Relaxed surfaces of Sr3AlSb3 (Cmce)

Miller indices refer to the conventional cell with roughly a = 20.4 Å, b = 6.9 Å, c = 13.5 Å. A slab's termination, or an adsorbate's site, needn't be the most stable one. Unless it was free, the lattice is the bulk crystal's, which may come from another functional.

A (001) slab (4 Al, 12 Sb and 12 Sr atoms), relaxed in r2SCAN+rVV10:
28
Lattice="6.9058 0 0 3.4529 10.209 0 0 0 26.1295" pbc="T T F"
Sr 1.321 0 7.711
Sb 1.994 3.249 7.974
Sb 5.447 6.96 7.974
Sr 5.544 3.663 8.079
Sr 8.997 6.546 8.079
Sb 4.903 0 8.154
Al 3.447 1.734 9.652
Al 6.899 8.475 9.652
Sb 1.98 0 11.141
Sb 4.908 3.278 11.338
Sb 8.36 6.931 11.338
Sr 1.38 3.567 11.443
Sr 4.833 6.642 11.443
Sr 5.592 0 11.642
Sr 2.139 0 14.488
Sr 4.833 3.567 14.686
Sr 8.286 6.642 14.686
Sb 1.455 3.278 14.791
Sb 4.908 6.931 14.791
Sb 5.432 0 14.989
Al 6.899 1.734 16.478
Al 3.447 8.475 16.478
Sb 1.45 0 17.976
Sr 2.091 3.663 18.051
Sr 5.544 6.546 18.051
Sb 5.447 3.249 18.155
Sb 8.899 6.96 18.155
Sr 4.774 0 18.418

A (100) slab (4 Al, 12 Sb and 12 Sr atoms), relaxed in r2SCAN+rVV10:
28
Lattice="6.9058 0 0 0 13.5258 0 0 0 22.5766" pbc="T T F"
Sr 4.824 1.839 7.848
Sr 1.371 4.924 7.848
Sr 5.535 8.602 7.848
Sr 2.082 11.687 7.848
Sb 1.473 1.583 7.952
Sb 4.926 5.18 7.952
Sb 1.98 8.346 7.952
Sb 5.433 11.943 7.952
Al 0 0 9.517
Al 3.453 6.763 9.517
Sb 5.442 1.486 11.288
Sr 2.13 1.946 11.288
Sr 5.583 4.817 11.288
Sb 1.989 5.277 11.288
Sb 4.917 8.249 11.288
Sr 1.323 8.709 11.288
Sr 4.776 11.58 11.288
Sb 1.464 12.04 11.288
Al 0 0 13.06
Al 3.453 6.763 13.06
Sb 1.473 1.583 14.624
Sb 4.926 5.18 14.624
Sb 1.98 8.346 14.624
Sb 5.433 11.943 14.624
Sr 4.824 1.839 14.729
Sr 1.371 4.924 14.729
Sr 5.535 8.602 14.729
Sr 2.082 11.687 14.729
